Relaxed crystal structures

Sr2Co2O5 (I-42m), relaxed in r2SCAN+U:
{"group": "I-42m", "cell": {"a": 5.478, "c": 8.143}, "sites": [["Sr", "4c", 0, 0.5, 0], ["Co", "4e", 0, 0, 0.2284], ["O", "2a", 0, 0, 0], ["O", "8i", 0.2193, 0.2193, 0.3021]]}

Sr2Co2O5 (Cmmm), relaxed in HSE06:
{"group": "Cmmm", "cell": {"a": 7.723, "b": 8.222, "c": 3.567}, "sites": [["Sr", "4i", 0, 0.2616, 0], ["Co", "4h", 0.255, 0, 0.5], ["O", "2c", 0.5, 0, 0.5], ["O", "4f", 0.25, 0.25, 0.5], ["O", "4g", 0.1878, 0, 0]]}
